Relaxed surfaces of V3TiO (P4/nmm)

Miller indices refer to the conventional cell with roughly a = 3.0 Å, c = 26.7 Å. A slab's termination, or an adsorbate's site, needn't be the most stable one. Unless it was free, the lattice is the bulk crystal's, which may come from another functional.

A (001) slab (16 O, 16 Ti and 48 V atoms), relaxed in r2SCAN with the first 56 atoms held:
80
Lattice="5.9587 0 0 0.0199 5.9587 0 0 0 41.516" pbc="T T F"
V 2.242 2.235 11.971
V 5.221 2.235 11.971
V 2.252 5.214 11.971
V 5.231 5.214 11.971
V 0.747 0.745 13.515
V 3.727 0.745 13.515
V 0.757 3.724 13.515
V 3.737 3.724 13.515
V 2.242 2.235 14.996
V 5.221 2.235 14.996
V 2.252 5.214 14.996
V 5.231 5.214 14.996
V 0.747 0.745 16.541
V 3.727 0.745 16.541
V 0.757 3.724 16.541
V 3.737 3.724 16.541
V 2.242 2.235 18.053
V 5.221 2.235 18.053
V 2.252 5.214 18.053
V 5.231 5.214 18.053
V 0.747 0.745 19.433
V 3.727 0.745 19.433
V 0.757 3.724 19.433
V 3.737 3.724 19.433
Ti 2.242 2.235 21.161
Ti 5.221 2.235 21.161
Ti 2.252 5.214 21.161
Ti 5.231 5.214 21.161
O 0.747 0.745 21.553
O 3.727 0.745 21.553
O 0.757 3.724 21.553
O 3.737 3.724 21.553
O 2.242 2.235 23.404
O 5.221 2.235 23.404
O 2.252 5.214 23.404
O 5.231 5.214 23.404
Ti 0.747 0.745 23.799
Ti 3.727 0.745 23.799
Ti 0.757 3.724 23.799
Ti 3.737 3.724 23.799
V 2.242 2.235 25.518
V 5.221 2.235 25.518
V 2.252 5.214 25.518
V 5.231 5.214 25.518
V 0.747 0.745 26.913
V 3.727 0.745 26.913
V 0.757 3.724 26.913
V 3.737 3.724 26.913
V 2.242 2.235 28.414
V 5.221 2.235 28.414
V 2.252 5.214 28.414
V 5.231 5.214 28.414
V 0.747 0.745 29.809
V 3.727 0.745 29.809
V 0.757 3.724 29.809
V 3.737 3.724 29.809
Ti 0.757 3.724 7.431
Ti 3.737 3.724 7.43
V 2.303 2.23 9.027
V 5.283 2.226 9.027
V 2.191 5.222 9.027
V 5.17 5.219 9.027
V 0.747 0.745 10.492
V 3.727 0.745 10.492
V 0.757 3.724 10.464
V 3.737 3.724 10.464
Ti 2.243 2.336 31.712
Ti 5.223 2.336 31.712
Ti 2.251 5.113 31.712
Ti 5.23 5.113 31.712
O 0.747 0.745 31.818
O 3.727 0.745 31.818
O 0.757 3.724 31.888
O 3.737 3.724 31.888
Ti 0.747 0.745 33.734
Ti 3.727 0.745 33.734
O 2.238 2.008 33.783
O 5.217 2.008 33.783
O 2.256 5.441 33.783
O 5.235 5.441 33.783

A (001) slab (8 O, 8 Ti and 24 V atoms, net moment 3 μB), relaxed in r2SCAN with the first 24 atoms held:
40
Lattice="4.2064 0 0 0 4.2205 0 0 0 40.0144" pbc="T T F"
O 2.103 1.055 12.71
O 0 3.165 12.71
Ti 0 1.055 13.102
Ti 2.103 3.165 13.102
V 2.103 1.055 14.829
V 0 3.165 14.829
V 0 1.055 16.21
V 2.103 3.165 16.21
V 2.103 1.055 17.722
V 0 3.165 17.722
V 0 1.055 19.267
V 2.103 3.165 19.267
V 2.103 1.055 20.747
V 0 3.165 20.747
V 0 1.055 22.292
V 2.103 3.165 22.292
V 2.103 1.055 23.805
V 0 3.165 23.805
V 0 1.055 25.185
V 2.103 3.165 25.185
Ti 2.103 1.055 26.913
Ti 0 3.165 26.913
O 0 1.055 27.305
O 2.103 3.165 27.305
V 2.103 1.055 7.406
V 0 3.165 7.432
V 0 1.055 8.756
V 2.103 3.165 8.756
Ti 2.103 1.055 10.475
Ti 0 3.165 10.488
O 0 1.055 10.862
O 2.103 3.165 10.862
O 2.103 1.055 29.152
O 0 3.165 29.152
Ti 0 1.055 29.539
Ti 2.103 3.165 29.526
V 2.103 1.055 31.258
V 0 3.165 31.258
V 0 1.055 32.608
V 2.103 3.165 32.582
